Relaxed point defects in Mg2C (Fm-3m)

Each is one defect in a periodic cell, named by the atoms that it adds and removes. Nearby atoms may have rearranged, and its site needn't be the most stable one. Unless it was free, the lattice is the bulk crystal's, which may come from another functional.

One interstitial Cu atom (C20CuMg40, charge +1), relaxed in r2SCAN:
61
Lattice="-2.7109 5.4218 8.1327 8.1327 5.4218 2.7109 -8.1327 5.4218 -2.7109" pbc="T T T"
Mg -6.782 6.776 -1.383
Mg -4.074 6.776 -1.356
Mg -4.059 4.068 -1.327
C -2.711 2.709 0
C -5.415 5.415 -0.008
C -0.007 5.416 0.004
C -2.711 8.133 -0.001
Mg -1.363 4.072 1.322
Mg 1.351 4.066 1.324
Mg -6.721 6.725 1.297
Mg -4.037 6.773 1.347
Mg -4.036 9.491 1.348
Mg -4.067 4.065 1.363
Mg 4.057 4.066 1.354
Mg -1.347 6.778 1.355
Mg 1.362 6.775 1.385
Mg 4.072 6.771 1.384
Mg -1.345 9.489 1.356
Mg 1.362 9.486 1.38
C -0.004 2.712 2.712
C -2.719 5.427 2.702
C 2.719 5.426 2.704
C 8.126 5.427 2.718
Cu -8.132 8.135 2.695
C -5.422 8.131 2.706
C 0.008 8.128 2.722
C -2.718 10.837 2.703
Mg -1.416 4.112 4.005
Mg 1.413 4.117 4.009
Mg 6.771 6.775 4.039
Mg -1.412 12.142 4.012
Mg -4.038 6.778 4.06
Mg -1.348 6.782 4.058
Mg 1.365 6.788 4.075
Mg 4.065 6.777 4.075
Mg -9.543 9.537 4.118
Mg -6.724 9.538 4.119
Mg -4.041 9.489 4.059
Mg -1.348 9.468 4.053
Mg 1.364 9.473 4.071
Mg -4.096 12.2 4.071
C -0.001 5.41 5.422
C -2.699 8.133 5.413
C 2.698 8.133 5.429
C -5.416 10.848 5.429
C -0.001 10.853 5.419
C -2.713 13.553 5.424
Mg -4.065 6.776 6.769
Mg -1.367 6.791 6.77
Mg 1.348 6.791 6.787
Mg -4.067 9.486 6.766
Mg -1.365 9.478 6.767
Mg 1.345 9.48 6.785
Mg 4.036 9.49 6.784
Mg -4.094 12.194 6.784
Mg -1.407 12.153 6.832
Mg 1.411 12.154 6.832
C -0.008 8.133 8.12
C 2.717 10.838 8.139
C 0.004 13.554 8.137
Mg 4.038 9.491 9.495

One interstitial Cu atom (C20CuMg40, charge -1), relaxed in r2SCAN:
61
Lattice="-2.7109 5.4218 8.1327 8.1327 5.4218 2.7109 -8.1327 5.4218 -2.7109" pbc="T T T"
Mg -6.785 6.78 -1.385
Mg -4.074 6.778 -1.357
Mg -4.07 4.057 -1.325
C -2.71 2.71 0
C -5.413 5.446 -0.002
C -0.008 5.445 -0.001
C -2.71 8.132 -0.001
C -0.008 10.818 0.001
Mg -1.353 4.061 1.323
Mg 1.347 4.061 1.325
Mg -6.73 6.737 1.314
Mg -4.067 4.062 1.364
Mg 4.057 4.062 1.355
Mg -4.035 6.783 1.358
Mg -1.345 6.782 1.354
Mg 1.365 6.78 1.385
Mg 4.063 6.783 1.384
Mg -4.035 9.48 1.357
Mg -1.345 9.487 1.355
Mg 1.365 9.483 1.382
C 0.001 2.712 2.638
C -2.712 5.397 2.702
C 2.72 5.397 2.71
Cu -8.134 8.134 2.698
C -5.346 8.132 2.71
C -0.006 8.132 2.716
C -2.712 10.867 2.7
Mg -1.399 4.102 4.017
Mg 1.402 4.109 4.026
Mg 6.781 6.785 4.036
Mg -1.396 12.153 4.023
Mg -4.037 6.782 4.056
Mg -1.344 6.79 4.062
Mg 1.36 6.796 4.076
Mg 4.067 6.779 4.074
Mg -9.533 9.525 4.103
Mg -6.742 9.527 4.109
Mg -4.04 9.485 4.057
Mg -1.346 9.465 4.061
Mg 1.358 9.471 4.077
Mg -4.096 12.204 4.073
C 0.001 5.527 5.42
C -2.706 8.131 5.427
C 2.704 8.133 5.415
C -0.002 10.736 5.421
C -5.421 10.818 5.43
C -2.787 13.554 5.419
Mg -4.066 6.779 6.768
Mg -1.359 6.794 6.765
Mg 1.345 6.796 6.781
Mg -4.067 9.484 6.766
Mg -1.361 9.47 6.766
Mg 1.342 9.473 6.779
Mg 4.034 9.485 6.787
Mg -4.095 12.205 6.773
Mg -1.396 12.161 6.815
Mg 1.394 12.164 6.82
C 0.006 8.132 8.126
C 2.711 10.868 8.139
C -0.001 13.552 8.211
Mg 4.036 9.48 9.485

One interstitial Cu atom (C20CuMg40, atomic moments summing to 0.3 μB), loosely relaxed in r2SCAN:
61
Lattice="-2.7109 5.4218 8.1327 8.1327 5.4218 2.7109 -8.1327 5.4218 -2.7109" pbc="T T T"
Mg -6.787 6.777 -1.388
Mg -4.072 6.777 -1.358
Mg -4.069 4.063 -1.321
C -2.711 2.71 -0.001
C -5.415 5.438 -0.002
C -0.007 5.437 -0.001
C -2.711 8.132 -0.001
C -0.007 10.827 0
Mg -1.353 4.066 1.319
Mg 1.346 4.064 1.321
Mg -6.728 6.731 1.307
Mg -4.068 4.064 1.361
Mg 4.06 4.064 1.354
Mg -4.032 6.778 1.357
Mg -1.348 6.78 1.355
Mg 1.365 6.777 1.388
Mg 4.064 6.778 1.389
Mg -4.031 9.485 1.356
Mg -1.348 9.487 1.356
Mg 1.366 9.486 1.385
C -0.001 2.711 2.685
C -2.712 5.405 2.703
C 2.718 5.405 2.71
Cu -8.132 8.134 2.701
C -5.396 8.132 2.709
C 0.001 8.131 2.717
C -2.712 10.859 2.702
Mg -1.404 4.109 4.015
Mg 1.405 4.113 4.019
Mg 6.779 6.78 4.032
Mg -1.402 12.15 4.019
Mg -4.034 6.778 4.055
Mg -1.348 6.792 4.058
Mg 1.363 6.796 4.073
Mg 4.065 6.778 4.072
Mg -9.536 9.532 4.11
Mg -6.733 9.533 4.113
Mg -4.035 9.488 4.055
Mg -1.349 9.466 4.056
Mg 1.363 9.469 4.073
Mg -4.099 12.2 4.075
C 0 5.468 5.421
C -2.704 8.132 5.419
C 2.704 8.132 5.422
C -5.421 10.826 5.428
C -0.001 10.795 5.421
C -2.739 13.554 5.421
Mg -4.065 6.778 6.77
Mg -1.364 6.796 6.769
Mg 1.348 6.796 6.785
Mg -4.065 9.485 6.768
Mg -1.364 9.47 6.768
Mg 1.347 9.471 6.783
Mg 4.032 9.488 6.787
Mg -4.099 12.2 6.774
Mg -1.401 12.156 6.822
Mg 1.4 12.156 6.825
C -0.001 8.132 8.125
C 2.711 10.86 8.139
C 0.001 13.553 8.162
Mg 4.032 9.485 9.485

One interstitial Cu atom (C48CuMg96, charge +2, atomic moments summing to 0.6 μB), relaxed in r2SCAN:
145
Lattice="5.4218 -10.8435 -5.4218 -5.4218 -5.4218 -10.8435 2.7109 10.8435 -8.1327" pbc="T T T"
C 2.707 -2.712 -21.687
Mg 1.354 -9.488 -20.333
Mg 1.355 -6.776 -20.332
Mg 1.356 -4.08 -20.333
Mg 4.062 -4.066 -20.326
Mg 1.36 -1.385 -20.326
C 2.708 -5.421 -18.975
C -0.003 -2.714 -18.98
C 5.416 -2.711 -18.975
C 2.717 -0.009 -18.967
Mg 1.358 -12.184 -17.623
Mg 1.362 -9.48 -17.623
Mg 1.362 -6.774 -17.624
Mg -1.355 -4.064 -17.627
Mg 1.352 -4.065 -17.624
Mg 4.051 -4.066 -17.619
Mg -1.358 -1.357 -17.616
Mg 1.349 -1.358 -17.618
Mg 4.049 -1.358 -17.619
Mg -1.363 1.349 -17.588
Mg 1.357 1.351 -17.59
Mg -1.365 4.075 -17.588
C 0.01 -10.853 -16.277
C 2.716 -8.13 -16.262
C 0.008 -5.41 -16.278
C -2.709 -2.707 -16.262
C 2.701 -2.71 -16.266
C -0.005 0.004 -16.26
C 5.414 -0.001 -16.266
C -2.711 2.712 -16.261
C 2.706 2.71 -16.263
C -0.003 5.423 -16.26
Mg -1.29 -9.547 -14.973
Mg -1.288 -6.717 -14.973
Mg -1.348 -12.229 -14.917
Mg 1.36 -12.198 -14.911
Mg 1.39 -9.49 -14.915
Mg 1.389 -6.771 -14.915
Mg 4.08 -6.777 -14.906
Mg 1.355 -4.063 -14.914
Mg 4.053 -4.067 -14.914
Mg -1.352 -4.035 -14.918
Mg 1.347 -1.354 -14.913
Mg 4.05 -1.36 -14.912
Mg 6.743 -1.354 -14.906
Mg -1.361 -1.338 -14.905
Mg 4.057 1.349 -14.911
Mg -1.357 1.366 -14.891
Mg 1.35 1.357 -14.894
Mg -1.357 4.069 -14.892
Mg 1.35 4.065 -14.895
C 2.718 -10.842 -13.554
Cu -2.71 -8.132 -13.56
C -0.006 -8.133 -13.555
C -2.71 -5.433 -13.554
C 2.714 -5.423 -13.557
C -0.006 -2.706 -13.556
C 5.416 -2.714 -13.559
C -2.712 0.009 -13.552
C 2.706 -0.002 -13.556
C 5.419 2.707 -13.554
C 2.701 5.412 -13.564
C 8.122 0.009 -13.544
C 0 2.714 -13.545
Mg 1.359 -12.201 -12.198
Mg 1.387 -9.491 -12.196
Mg 4.082 -9.484 -12.201
Mg 1.386 -6.771 -12.198
Mg 4.08 -6.776 -12.202
Mg 1.36 -4.064 -12.207
Mg 4.066 -4.07 -12.208
Mg -4.075 -4.037 -12.193
Mg -1.346 -4.035 -12.191
Mg 1.356 -1.352 -12.203
Mg 4.061 -1.364 -12.208
Mg 6.769 -1.363 -12.197
Mg -1.356 -1.338 -12.201
Mg 4.066 1.338 -12.198
Mg 6.773 1.341 -12.198
Mg -1.352 1.365 -12.19
Mg 1.354 1.353 -12.196
Mg 4.057 4.034 -12.208
Mg -1.355 4.071 -12.191
Mg 1.35 4.064 -12.191
Mg 1.323 6.772 -12.201
Mg -1.292 -9.545 -12.139
Mg -4.131 -6.72 -12.137
Mg -1.293 -6.716 -12.14
C -2.714 -8.132 -10.851
C 2.71 -2.714 -10.854
C 2.716 -8.132 -10.846
C 0.009 -5.411 -10.835
C 5.423 -5.421 -10.845
C -2.709 -2.707 -10.845
C 0.004 0.002 -10.843
C 5.421 -0.008 -10.847
C 2.717 2.706 -10.843
C -0.004 5.424 -10.841
Mg 1.357 -9.488 -9.487
Mg 4.062 -9.486 -9.49
Mg -1.35 -6.77 -9.458
Mg 1.358 -6.776 -9.489
Mg 4.07 -6.777 -9.495
Mg -4.067 -4.063 -9.482
Mg -1.355 -4.061 -9.485
Mg 1.359 -4.065 -9.503
Mg 4.065 -4.068 -9.507
Mg 1.359 -1.357 -9.505
Mg 4.066 -1.365 -9.508
Mg -1.348 -1.348 -9.488
Mg 4.071 1.339 -9.494
Mg -1.338 1.36 -9.486
Mg 1.364 1.354 -9.486
Mg 4.062 4.037 -9.48
Mg 1.355 4.063 -9.484
Mg 1.321 6.771 -9.483
Mg 4 6.72 -9.427
C 5.424 -8.131 -8.134
C 2.713 -5.422 -8.138
C 0.004 -2.71 -8.136
C 5.42 -2.711 -8.138
C 2.714 -0.004 -8.138
C 0.009 2.71 -8.132
C 2.702 5.411 -8.121
Mg 4.06 -9.489 -6.777
Mg 1.353 -6.782 -6.782
Mg 4.065 -6.781 -6.784
Mg -1.359 -4.067 -6.777
Mg 1.349 -4.073 -6.808
Mg 4.074 -4.075 -6.811
Mg -1.357 -1.355 -6.779
Mg 1.353 -1.35 -6.81
Mg 4.074 -1.349 -6.811
Mg 1.36 1.358 -6.781
Mg 1.357 4.065 -6.774
Mg 1.348 6.774 -6.774
C 2.713 -2.711 -5.412
C -0.007 0.01 -5.432
Mg 1.291 -4.128 -4.126
Mg -1.389 -1.352 -4.07
Mg 1.29 -1.297 -4.128
Mg 1.35 1.386 -4.073
Mg 1.355 4.081 -4.065
C 2.709 -5.411 -2.713
C 0.005 -2.711 -2.711
